Relaxed structures from a DFT study of an O vacancy holding one H in amorphous In-Ga-Zn oxide (In:Ga:Zn = 1:3:2)

They can include metastable forms and reference structures, such as a clean host or a free molecule. Learned potentials proposed many of the starting structures, and made any amorphous part.

A periodic cell (Ga36HIn12O95Zn24, charge +1), relaxed in r2SCAN:
168
Lattice="12.7676 0 0 0 12.7676 0 0 0 12.7676" pbc="T T T"
In 2.966 2.396 0.019
Ga 2.463 5.859 0.028
O 8.798 6.339 0.188
O 3.594 4.415 0.346
O 11.35 0.289 0.4
Ga 8.887 3.989 0.524
Ga 7.231 7.367 0.459
In 12.383 4.348 0.636
O 5.682 6.318 0.58
O 4.289 9.055 0.727
O 7.225 9.355 0.791
O 0.477 8.478 0.938
Zn 9.457 0.302 0.987
O 6.498 0.938 1.14
Ga 2.377 9.149 1.071
Ga 11.743 9.512 1.07
Ga 8.837 10.209 1.081
Ga 12.542 1.362 1.277
O 8.995 2.139 1.313
O 11.593 6.323 1.269
O 10.033 8.811 1.261
O 6.78 3.906 1.418
O 2.528 7.254 1.435
Zn 2.448 12.277 1.589
Ga 5.437 12.351 1.635
O 1.255 5.175 1.699
Zn 4.387 7.016 1.939
Zn 5.64 9.572 1.948
Ga 0.561 6.932 2.02
Ga 7.305 2.264 2.052
O 2.601 2.581 2.137
O 11.93 2.886 2.138
In 9.633 6.678 2.214
O 9.445 4.53 2.31
O 0.845 0.377 2.395
O 7.523 7.057 2.409
O 2.258 10.491 2.357
O 9.004 11.48 2.443
Ga 2.692 4.325 2.59
O 4.026 0.124 2.675
Zn 6.336 5.272 2.664
O 11.85 10.275 2.743
O 5.902 11.164 3.006
O 4.246 5.298 3.051
Ga 10.567 3.416 3.262
O 5.25 8.233 3.312
In 0.745 11.308 3.602
Zn 2.084 1.541 3.697
O 0.237 7.58 3.753
Zn 10.391 11.364 3.802
O 7.091 2.043 3.868
Zn 11.357 8.605 3.903
Zn 7.601 11.032 3.932
Ga 6.883 7.636 4.132
O 10.003 7.222 4.173
O 10.128 1.909 4.274
O 1.88 4.71 4.266
Ga 4.218 11.97 4.287
O 6.667 5.796 4.529
O 11.441 4.415 4.601
O 7.808 9.184 4.576
O 11.926 12.209 4.723
O 2.314 12.436 4.709
Zn 5.399 1.866 4.834
Zn 3.489 5.797 4.769
O 2.948 7.646 4.772
Ga 8.474 1.41 4.891
Ga 4.381 8.735 4.893
Ga 0.422 3.999 5.046
O 8.641 12.288 5.014
O 3.55 2.358 5.073
O 0.715 2.141 5.195
Ga 1.255 8.139 5.182
O 10.671 9.899 5.182
O 3.842 10.406 5.239
O 5.442 0.002 5.447
Zn 10.097 5.7 5.434
O 0.989 9.988 5.43
In 11.632 1.24 5.666
O 5.733 7.987 5.859
O 8.732 4.372 5.997
Ga 6.965 4.807 6.028
In 9.195 8.776 6.073
O 5.79 3.33 6.309
Ga 2.338 11.12 6.279
Zn 2.315 1.202 6.419
Ga 3.883 3.472 6.562
In 11.921 10.958 6.553
O 8.418 1.6 6.737
O 3.452 5.277 6.651
O 0.495 4.611 6.842
O 9.855 7.04 6.892
O 1.058 7.438 6.88
Ga 8.771 12.226 6.9
O 0.805 12.157 7.24
O 3.305 12.428 7.204
O 10.59 12.599 7.177
Ga 5.186 12.361 7.322
O 11.318 2.375 7.386
Ga 1.821 5.831 7.364
Zn 9.379 3.293 7.48
O 8.86 10.321 7.518
O 6.452 5.726 7.588
Ga 5.776 7.444 7.575
Zn 6.752 2.042 7.662
O 7.147 12.18 7.74
O 2.859 2.59 7.791
O 5.248 10.526 7.931
O 11.742 9.522 8.009
Ga 12.194 3.817 8.07
O 2.333 10.056 8.157
Zn 0.724 8.782 8.297
O 5.322 1.128 8.435
Ga 7.083 10.394 8.394
O 10.582 4.654 8.485
O 7.041 8.472 8.472
O 4.231 7.678 8.551
Zn 10.876 0.93 8.849
Ga 4.006 9.513 8.849
O 7.616 3.342 8.901
In 10.166 6.737 8.875
Ga 1.658 11.802 8.862
Zn 10.245 10.064 9.088
O 1.834 5.745 9.178
Ga 6.913 5.032 9.274
In 3.755 1.8 9.564
H 0.013 3.562 9.611
Zn 3.748 6.099 9.763
O 8.278 6.14 9.799
O 10.154 11.902 9.944
O 2.95 12.607 9.886
O 9.969 2.29 9.991
O 9.585 8.473 9.974
O 12.48 0.928 10.056
Ga 7.82 7.949 10.087
O 0.498 11.117 10.135
O 0.732 8.204 10.175
O 7.444 10.596 10.241
O 5.365 5.06 10.254
Zn 10.595 4.094 10.413
Ga 0.626 6.399 10.446
Ga 8.223 2.462 10.472
O 11.488 6.196 10.47
O 4.434 9.82 10.628
O 2.341 2.739 10.737
O 7.605 0.779 10.849
Ga 0.627 2.271 10.784
Ga 8.525 11.953 10.824
Ga 0.62 9.647 11.261
In 11.771 12.152 11.326
O 3.196 6.865 11.44
O 6.621 8.046 11.466
O 4.864 2.312 11.584
In 3.465 11.49 11.564
O 7.754 3.691 11.769
Zn 4.548 8.118 11.784
Zn 6.296 10.107 11.757
O 0.865 5.404 11.941
Zn 6.054 0.876 11.984
O 11.841 10.209 12.147
Zn 10.577 6.423 12.183
O 10.535 4.263 12.322
In 5.62 4.357 12.286
O 2.067 10.112 12.267
O 0.503 2.459 12.644
O 8.931 11.573 12.578
O 5.384 11.738 12.584
O 2.779 0.321 12.717

A periodic cell (Ga36HIn12O95Zn24, charge +1), relaxed in HSE06:
168
Lattice="12.7676 0 0 0 12.7676 0 0 0 12.7676" pbc="T T T"
In 2.984 2.394 0.011
Ga 2.457 5.863 0.018
O 8.818 6.407 0.176
O 3.584 4.416 0.33
O 11.361 0.294 0.391
Ga 8.937 3.91 0.519
Ga 7.234 7.375 0.454
In 12.391 4.354 0.631
O 5.698 6.312 0.584
O 4.285 9.032 0.755
O 7.235 9.353 0.792
O 0.475 8.484 0.948
Zn 9.474 0.278 1.002
Ga 2.37 9.151 1.079
Ga 11.756 9.529 1.081
Ga 8.844 10.203 1.08
O 6.497 0.921 1.151
Ga 12.544 1.369 1.271
O 8.978 2.113 1.32
O 11.596 6.316 1.263
O 10.054 8.831 1.277
O 6.726 3.878 1.431
O 2.513 7.252 1.423
Zn 2.443 12.301 1.6
Ga 5.441 12.337 1.643
O 1.251 5.176 1.688
Zn 4.381 7.029 1.924
Ga 0.557 6.932 2.016
Zn 5.657 9.558 1.954
Ga 7.285 2.258 2.054
O 2.617 2.583 2.124
O 11.912 2.891 2.117
In 9.626 6.666 2.192
O 9.446 4.514 2.281
O 2.234 10.504 2.346
O 0.837 0.391 2.401
O 7.525 7.053 2.409
O 9.019 11.468 2.445
Ga 2.693 4.329 2.566
O 4.032 0.102 2.681
Zn 6.326 5.278 2.654
O 11.866 10.286 2.752
O 4.23 5.311 3.037
O 5.918 11.155 3
Ga 10.572 3.422 3.261
O 5.257 8.228 3.322
In 0.748 11.319 3.607
Zn 2.072 1.564 3.699
O 0.246 7.583 3.75
Zn 10.407 11.351 3.805
O 7.092 2.034 3.87
Zn 11.355 8.594 3.897
Zn 7.612 11.018 3.93
O 10.011 7.203 4.138
Ga 6.888 7.629 4.131
O 1.868 4.692 4.243
O 10.125 1.921 4.28
Ga 4.206 11.974 4.299
O 6.668 5.796 4.53
O 11.437 4.416 4.595
O 7.819 9.167 4.591
O 11.932 12.215 4.733
O 2.31 12.438 4.715
Zn 5.398 1.867 4.842
Zn 3.45 5.802 4.752
O 2.949 7.657 4.784
Ga 8.473 1.406 4.89
Ga 4.388 8.734 4.896
Ga 0.416 4.001 5.042
O 8.64 12.29 5.014
O 3.543 2.353 5.081
O 0.694 2.148 5.185
Ga 1.256 8.147 5.179
O 10.685 9.893 5.188
O 3.837 10.402 5.23
Zn 10.085 5.712 5.432
O 0.994 9.992 5.427
O 5.426 0.005 5.454
In 11.624 1.246 5.657
O 5.734 7.992 5.864
O 8.719 4.394 6.022
Ga 6.952 4.815 6.032
In 9.204 8.794 6.081
O 5.778 3.338 6.311
Ga 2.337 11.115 6.278
Zn 2.332 1.187 6.419
Ga 3.873 3.471 6.561
O 3.424 5.264 6.635
In 11.927 10.973 6.551
O 8.408 1.603 6.731
O 0.494 4.606 6.838
O 9.868 7.068 6.89
O 1.053 7.438 6.872
Ga 8.771 12.227 6.895
O 0.818 12.141 7.248
O 3.308 12.408 7.209
O 10.587 12.602 7.171
Ga 5.187 12.354 7.326
O 11.322 2.37 7.376
Ga 1.809 5.832 7.361
Zn 9.371 3.29 7.484
O 8.86 10.326 7.515
O 6.432 5.729 7.592
Ga 5.781 7.456 7.577
Zn 6.741 2.05 7.664
O 7.149 12.175 7.729
O 2.877 2.573 7.794
O 5.255 10.527 7.942
O 11.758 9.562 8.011
Ga 12.185 3.814 8.056
O 2.344 10.046 8.167
Zn 0.721 8.781 8.297
O 5.322 1.116 8.439
Ga 7.088 10.4 8.399
O 10.584 4.66 8.465
O 7.041 8.48 8.478
O 4.247 7.685 8.564
Zn 10.879 0.932 8.848
O 7.585 3.344 8.916
In 10.138 6.721 8.867
Ga 4.017 9.515 8.859
Ga 1.676 11.78 8.861
Zn 10.245 10.058 9.084
O 1.824 5.756 9.173
Ga 6.893 5.035 9.274
In 3.756 1.779 9.561
H 12.765 3.566 9.611
Zn 3.746 6.104 9.769
O 8.259 6.142 9.785
O 2.962 12.593 9.888
O 9.946 2.314 9.951
O 9.578 8.459 9.953
O 10.161 11.9 9.959
O 12.46 0.939 10.079
Ga 7.815 7.949 10.088
O 0.706 8.206 10.181
O 7.452 10.611 10.24
O 0.521 11.131 10.155
O 5.367 5.058 10.277
Zn 10.619 4.091 10.4
O 11.477 6.187 10.45
Ga 0.613 6.401 10.438
Ga 8.215 2.468 10.472
O 4.434 9.834 10.635
O 2.347 2.709 10.735
Ga 0.634 2.258 10.797
Ga 8.533 11.959 10.832
O 7.617 0.783 10.864
Ga 0.631 9.652 11.264
In 11.777 12.148 11.326
O 3.199 6.869 11.441
O 6.62 8.06 11.466
O 4.869 2.311 11.592
In 3.46 11.494 11.572
O 7.772 3.675 11.797
Zn 4.537 8.135 11.789
Zn 6.299 10.117 11.75
O 0.858 5.42 11.937
Zn 6.063 0.876 11.999
Zn 10.587 6.427 12.177
O 11.866 10.225 12.161
O 10.551 4.253 12.315
In 5.622 4.357 12.302
O 2.087 10.094 12.261
O 0.503 2.468 12.645
O 8.932 11.564 12.581
O 5.37 11.733 12.595
O 2.78 0.325 12.717

A periodic cell (Ga36In12O96Zn24), relaxed in r2SCAN:
168
Lattice="12.7676 0 0 0 12.7676 0 0 0 12.7676" pbc="T T T"
In 2.937 2.38 0.014
Ga 2.455 5.891 0.022
O 8.786 6.361 0.194
O 11.347 0.279 0.393
O 3.548 4.423 0.377
Ga 8.91 3.955 0.518
Ga 7.22 7.37 0.472
In 12.386 4.34 0.619
O 5.686 6.305 0.6
O 4.275 9.06 0.744
O 7.215 9.357 0.817
Zn 9.454 0.296 0.985
O 0.46 8.474 0.964
Ga 2.358 9.14 1.083
Ga 11.732 9.515 1.082
Ga 8.826 10.212 1.102
O 6.55 0.88 1.165
Ga 12.543 1.365 1.254
O 8.992 2.131 1.324
O 11.567 6.315 1.282
O 10.022 8.821 1.29
O 6.713 3.872 1.447
O 2.516 7.251 1.449
Zn 2.441 12.277 1.607
Ga 5.429 12.338 1.645
O 1.219 5.17 1.729
Zn 4.379 7.013 1.935
Ga 0.528 6.916 2.029
Zn 5.628 9.57 1.964
Ga 7.298 2.254 2.061
O 2.599 2.569 2.135
O 11.911 2.878 2.128
In 9.622 6.667 2.215
O 9.411 4.517 2.312
O 0.83 0.377 2.393
O 7.514 7.055 2.423
O 2.245 10.488 2.365
O 8.995 11.488 2.459
Ga 2.693 4.325 2.553
O 4.024 0.124 2.684
Zn 6.324 5.267 2.671
O 11.839 10.282 2.754
O 4.237 5.301 3.048
O 5.887 11.157 3.026
Ga 10.557 3.414 3.255
O 5.236 8.227 3.32
In 0.734 11.313 3.61
Zn 2.066 1.552 3.697
O 0.219 7.578 3.764
Zn 10.382 11.37 3.813
O 7.085 2.038 3.879
Zn 11.336 8.601 3.907
Zn 7.588 11.048 3.948
Ga 6.873 7.638 4.139
O 9.989 7.213 4.174
O 10.12 1.907 4.272
O 1.886 4.681 4.254
Ga 4.203 11.971 4.3
O 6.639 5.801 4.538
O 11.427 4.417 4.592
O 7.795 9.192 4.574
O 11.917 12.212 4.734
O 2.301 12.435 4.711
Zn 5.394 1.86 4.835
Zn 3.466 5.79 4.756
O 2.933 7.644 4.778
Ga 8.47 1.42 4.905
Ga 4.367 8.73 4.898
Ga 0.413 4.005 5.034
O 8.637 12.295 5.03
O 3.547 2.347 5.067
O 0.706 2.142 5.183
Ga 1.239 8.141 5.189
O 10.658 9.9 5.187
O 3.828 10.401 5.244
Zn 10.063 5.693 5.445
O 0.978 9.99 5.433
O 5.445 12.763 5.447
In 11.623 1.247 5.67
O 5.729 7.999 5.864
O 8.702 4.343 5.963
Ga 6.944 4.803 6.03
In 9.173 8.791 6.081
O 5.776 3.322 6.317
Ga 2.328 11.111 6.3
Zn 2.296 1.196 6.412
Ga 3.867 3.466 6.554
O 3.449 5.272 6.637
In 11.912 10.957 6.561
O 8.408 1.601 6.75
O 0.489 4.622 6.819
O 9.776 7.04 6.89
O 1.048 7.437 6.882
Ga 8.772 12.24 6.919
O 0.8 12.153 7.25
O 3.306 12.435 7.186
O 10.591 12.598 7.19
Ga 5.179 12.363 7.322
O 11.316 2.376 7.376
Ga 1.818 5.824 7.355
Zn 9.358 3.295 7.486
O 8.85 10.333 7.526
O 6.433 5.724 7.591
Ga 5.769 7.447 7.577
Zn 6.74 2.044 7.678
O 7.14 12.191 7.747
O 2.849 2.577 7.779
O 5.24 10.534 7.93
Ga 12.151 3.86 8.048
O 11.736 9.516 8.007
O 2.321 10.052 8.148
Zn 0.709 8.755 8.326
O 10.497 4.672 8.407
Ga 7.074 10.407 8.403
O 5.315 1.119 8.45
O 7.02 8.488 8.476
O 4.228 7.689 8.551
Ga 3.995 9.523 8.846
Zn 10.929 0.946 8.859
O 7.577 3.343 8.92
In 10.087 6.702 8.877
Ga 1.614 11.792 8.887
Zn 10.247 10.054 9.098
O 1.869 5.776 9.163
Ga 6.874 5.028 9.287
In 3.73 1.766 9.553
O 12.635 3.776 9.813
Zn 3.74 6.112 9.772
O 8.207 6.16 9.821
O 2.954 12.557 9.873
O 12.546 0.882 10.044
O 9.942 2.262 9.97
O 9.549 8.475 9.96
O 10.164 11.882 9.961
Ga 7.788 7.97 10.097
O 0.487 11.044 10.136
O 0.715 8.126 10.179
O 7.436 10.612 10.248
O 5.335 5.045 10.274
Zn 10.746 4.012 10.406
Ga 0.547 6.276 10.387
Ga 8.223 2.474 10.482
O 11.418 6.245 10.464
O 4.432 9.829 10.622
Ga 0.601 2.359 10.723
O 2.374 2.679 10.753
Ga 8.536 11.961 10.83
O 7.606 0.781 10.865
Ga 0.598 9.568 11.266
In 11.807 12.144 11.32
O 3.24 6.87 11.459
O 6.605 8.074 11.488
In 3.443 11.467 11.575
O 4.877 2.312 11.657
O 7.742 3.673 11.803
Zn 4.547 8.152 11.788
Zn 6.305 10.13 11.777
Zn 6.067 0.875 12.013
O 0.842 5.481 11.986
Zn 10.548 6.402 12.172
O 11.838 10.195 12.155
In 5.594 4.339 12.313
O 10.529 4.256 12.329
O 2.052 10.064 12.258
O 0.511 2.458 12.635
O 8.907 11.566 12.591
O 5.37 11.732 12.596
O 2.774 0.292 12.728

A periodic cell (Ga36HIn12O95Zn24, net moment 1 μB), relaxed in r2SCAN:
168
Lattice="12.7676 0 0 0 12.7676 0 0 0 12.7676" pbc="T T T"
Ga 2.455 5.85 0.036
O 8.792 6.324 0.19
O 11.31 0.329 0.39
O 3.565 4.389 0.384
Ga 7.226 7.347 0.428
Ga 8.848 3.986 0.524
O 5.671 6.31 0.546
In 12.388 4.312 0.637
O 4.292 9.007 0.733
O 7.258 9.316 0.735
O 0.471 8.446 0.947
Zn 9.435 0.284 1.031
O 6.356 1.007 1.125
Ga 2.379 9.13 1.093
Ga 8.842 10.196 1.083
Ga 11.744 9.477 1.153
Ga 12.54 1.338 1.298
O 8.951 2.118 1.321
O 11.585 6.289 1.302
O 10.026 8.796 1.349
O 6.765 3.915 1.412
O 2.525 7.234 1.449
Zn 2.46 12.24 1.619
Ga 5.443 12.316 1.64
O 1.252 5.15 1.697
Zn 4.402 7.027 1.926
Zn 5.673 9.542 1.915
Ga 7.258 2.26 2.042
Ga 0.555 6.9 2.043
O 2.638 2.543 2.133
O 11.898 2.86 2.146
In 9.617 6.671 2.224
O 9.384 4.524 2.312
O 0.825 0.326 2.388
O 7.498 7.058 2.409
O 2.242 10.451 2.392
O 9.073 11.479 2.432
Ga 2.75 4.304 2.529
Zn 6.35 5.277 2.674
O 4.041 12.763 2.731
O 11.889 10.248 2.811
O 6.097 11.12 2.866
O 4.275 5.311 3.043
Ga 10.515 3.403 3.232
O 5.244 8.25 3.322
Zn 2.03 1.569 3.68
In 0.786 11.304 3.678
O 0.245 7.574 3.778
Zn 10.419 11.329 3.82
O 7.084 2.045 3.864
Zn 11.353 8.574 3.945
Zn 7.643 10.998 3.949
O 10.093 1.894 4.247
O 1.91 4.695 4.2
O 9.986 7.207 4.193
Ga 6.867 7.637 4.151
Ga 4.075 12.06 4.448
O 11.405 4.43 4.528
O 6.695 5.792 4.544
O 7.818 9.157 4.63
Zn 3.454 5.826 4.737
O 2.244 12.566 4.73
Zn 5.406 1.865 4.835
O 2.93 7.677 4.766
O 11.928 12.2 4.755
Ga 8.452 1.389 4.892
Ga 0.402 4.05 4.939
Ga 4.36 8.778 4.89
O 3.567 2.375 5.049
O 8.65 12.271 5.022
O 0.672 2.197 5.136
Ga 1.248 8.177 5.215
O 10.672 9.877 5.22
O 3.771 10.425 5.276
O 5.482 -0.001 5.45
Zn 10.106 5.683 5.442
O 0.991 10.03 5.508
In 11.619 1.259 5.612
O 5.69 7.976 5.856
O 8.743 4.36 6.023
Ga 6.974 4.789 6.037
In 9.211 8.733 6.124
O 5.791 3.324 6.325
Zn 2.336 1.179 6.383
Ga 3.872 3.487 6.532
O 3.421 5.286 6.624
Ga 2.34 11.018 6.592
In 11.926 10.961 6.581
O 8.394 1.582 6.735
O 0.409 4.735 6.688
O 9.888 6.992 6.934
O 1.032 7.462 6.893
Ga 8.771 12.216 6.908
O 3.37 12.447 7.125
O 10.586 12.583 7.183
O 11.269 2.364 7.322
Ga 1.778 5.839 7.33
Ga 5.213 12.363 7.346
O 0.8 12.178 7.362
Zn 9.385 3.281 7.502
O 8.864 10.315 7.526
O 6.456 5.701 7.595
Ga 5.787 7.423 7.567
Zn 6.738 2.031 7.688
O 2.849 2.586 7.748
O 7.156 12.177 7.769
Ga 12.244 3.787 7.945
O 11.752 9.534 8.035
O 5.257 10.516 7.95
O 2.376 9.886 8.109
O 7.081 8.451 8.425
Zn 0.734 8.8 8.352
Ga 7.089 10.374 8.391
O 5.311 1.123 8.485
O 10.641 4.539 8.58
O 4.298 7.643 8.61
Zn 10.878 0.901 8.819
O 7.658 3.316 8.91
In 10.162 6.61 8.922
Ga 4.009 9.481 8.853
H 0.474 3.477 9.105
O 1.831 5.766 9.149
Zn 10.24 10.015 9.105
Ga 1.176 12.319 9.168
Ga 6.905 4.992 9.284
In 3.695 1.827 9.556
Zn 3.741 6.068 9.749
O 8.248 6.115 9.807
O 12.641 0.837 9.942
O 2.839 12.639 9.866
O 9.589 8.416 9.964
O 10.127 11.871 9.95
O 9.991 2.135 10.06
Ga 7.818 7.93 10.063
O 5.345 5 10.244
O 0.729 8.2 10.228
O 7.446 10.564 10.239
O 0.367 11.071 10.227
Ga 0.631 6.385 10.445
Ga 8.247 2.438 10.491
Zn 10.895 3.836 10.49
O 11.512 6.186 10.496
O 4.419 9.813 10.633
O 2.24 2.71 10.726
Ga 0.439 2.468 10.778
Ga 8.49 11.948 10.827
O 7.569 0.767 10.862
O 3.203 6.827 11.438
O 6.602 8.022 11.427
Ga 0.575 9.607 11.352
In 11.664 12.116 11.384
In 3.434 11.481 11.517
O 4.802 2.313 11.555
Zn 6.277 10.092 11.746
O 7.729 3.658 11.771
Zn 4.548 8.088 11.772
O 0.871 5.391 11.945
Zn 5.985 0.867 11.961
Zn 10.569 6.346 12.177
O 11.796 10.184 12.239
In 5.584 4.325 12.288
O 2.057 10.104 12.293
O 10.512 4.237 12.359
O 8.943 11.563 12.575
O 5.381 11.719 12.562
O 0.562 2.404 12.719
O 2.838 0.271 12.75
In 2.886 2.359 12.75

A periodic cell (Ga36HIn12O95Zn24, net moment 1 μB), relaxed in HSE06:
168
Lattice="12.7676 0 0 0 12.7676 0 0 0 12.7676" pbc="T T T"
Ga 2.449 5.852 0.026
O 8.812 6.391 0.18
O 11.321 0.336 0.374
O 3.556 4.389 0.37
Ga 7.229 7.354 0.421
Ga 8.89 3.909 0.521
In 12.394 4.317 0.627
O 5.686 6.303 0.55
O 7.269 9.311 0.731
O 4.29 8.993 0.756
Zn 9.453 0.264 1.041
O 0.468 8.451 0.954
O 6.352 0.994 1.135
Ga 2.375 9.133 1.103
Ga 8.847 10.191 1.087
Ga 11.754 9.49 1.166
Ga 12.544 1.345 1.288
O 8.933 2.095 1.325
O 11.588 6.282 1.295
O 6.723 3.893 1.421
O 2.512 7.233 1.437
O 10.044 8.814 1.369
Zn 2.458 12.263 1.636
Ga 5.45 12.302 1.644
O 1.249 5.152 1.682
Zn 4.394 7.035 1.915
Zn 5.692 9.523 1.92
Ga 7.239 2.255 2.045
Ga 0.551 6.9 2.036
O 2.648 2.545 2.124
O 11.879 2.864 2.119
In 9.611 6.663 2.202
O 9.384 4.51 2.285
O 0.814 0.336 2.391
O 7.498 7.055 2.41
O 2.217 10.461 2.384
O 9.093 11.469 2.435
Ga 2.748 4.307 2.506
Zn 6.342 5.285 2.662
O 4.053 12.731 2.74
O 11.907 10.256 2.822
O 6.133 11.109 2.841
O 4.259 5.319 3.029
Ga 10.521 3.41 3.229
O 5.249 8.246 3.333
Zn 2.016 1.591 3.683
In 0.789 11.315 3.685
O 0.254 7.579 3.772
Zn 10.438 11.317 3.824
O 7.084 2.037 3.865
Zn 11.35 8.563 3.942
Zn 7.657 10.986 3.949
O 1.894 4.685 4.175
O 9.99 7.192 4.158
Ga 6.87 7.63 4.151
O 10.09 1.909 4.253
O 11.399 4.436 4.519
O 6.69 5.792 4.545
Ga 4.057 12.063 4.466
O 7.827 9.141 4.643
Zn 3.421 5.825 4.72
O 2.238 12.582 4.724
Zn 5.406 1.865 4.844
O 2.931 7.682 4.781
O 11.934 12.207 4.769
Ga 8.452 1.387 4.891
Ga 0.393 4.058 4.932
Ga 4.363 8.775 4.895
O 8.649 12.275 5.024
O 0.646 2.21 5.118
O 3.562 2.373 5.061
Ga 1.248 8.184 5.212
O 10.684 9.87 5.228
O 3.764 10.42 5.272
Zn 10.091 5.696 5.436
O 5.466 0.002 5.456
O 0.996 10.036 5.509
In 11.613 1.267 5.602
O 5.692 7.984 5.864
O 8.728 4.382 6.04
Ga 6.961 4.798 6.04
In 9.218 8.752 6.131
O 5.781 3.332 6.329
Zn 2.363 1.165 6.385
Ga 3.864 3.486 6.538
O 3.393 5.272 6.61
Ga 2.34 10.997 6.608
In 11.93 10.974 6.581
O 8.385 1.586 6.729
O 0.406 4.732 6.681
O 9.894 7.019 6.931
O 1.024 7.462 6.884
Ga 8.772 12.218 6.904
O 3.374 12.422 7.119
O 10.582 12.585 7.184
O 11.273 2.36 7.31
Ga 1.765 5.842 7.326
Ga 5.214 12.355 7.348
O 0.81 12.159 7.378
Zn 9.38 3.278 7.496
O 8.863 10.319 7.525
O 6.44 5.705 7.598
Ga 5.793 7.434 7.571
Zn 6.729 2.038 7.691
O 2.869 2.567 7.756
O 7.157 12.171 7.756
Ga 12.234 3.789 7.931
O 11.766 9.57 8.04
O 5.264 10.518 7.964
O 2.387 9.868 8.116
O 7.08 8.46 8.433
Zn 0.731 8.797 8.355
Ga 7.095 10.38 8.398
O 5.307 1.111 8.486
O 10.637 4.547 8.555
O 4.314 7.649 8.621
Zn 10.887 0.905 8.821
O 7.635 3.317 8.923
In 10.139 6.602 8.91
Ga 4.018 9.482 8.864
H 0.463 3.497 9.103
O 1.823 5.78 9.143
Zn 10.239 10.012 9.102
Ga 1.179 12.312 9.179
Ga 6.889 4.994 9.283
In 3.699 1.807 9.56
Zn 3.741 6.074 9.755
O 8.234 6.116 9.791
O 12.646 0.83 9.946
O 9.583 8.404 9.945
O 2.842 12.63 9.874
O 9.981 2.158 10.031
O 10.137 11.871 9.971
Ga 7.814 7.928 10.064
O 0.703 8.199 10.236
O 7.455 10.58 10.238
O 5.35 4.998 10.263
O 0.384 11.078 10.256
Ga 0.616 6.383 10.435
Ga 8.245 2.44 10.491
Zn 10.896 3.85 10.473
O 11.5 6.173 10.473
O 4.417 9.826 10.64
O 2.249 2.684 10.726
Ga 0.452 2.451 10.783
Ga 8.501 11.953 10.838
O 7.582 0.77 10.874
O 3.207 6.828 11.44
O 6.601 8.033 11.426
Ga 0.582 9.604 11.364
In 11.674 12.107 11.387
In 3.429 11.483 11.529
O 4.805 2.312 11.56
Zn 6.282 10.101 11.739
O 7.746 3.643 11.794
Zn 4.536 8.104 11.778
O 0.864 5.402 11.938
Zn 5.994 0.869 11.974
Zn 10.576 6.349 12.172
In 5.585 4.324 12.302
O 2.073 10.087 12.29
O 11.815 10.193 12.255
O 10.523 4.233 12.354
O 8.942 11.556 12.581
O 5.37 11.715 12.567
O 0.568 2.41 12.718
In 2.897 2.355 12.746
O 2.841 0.272 12.755
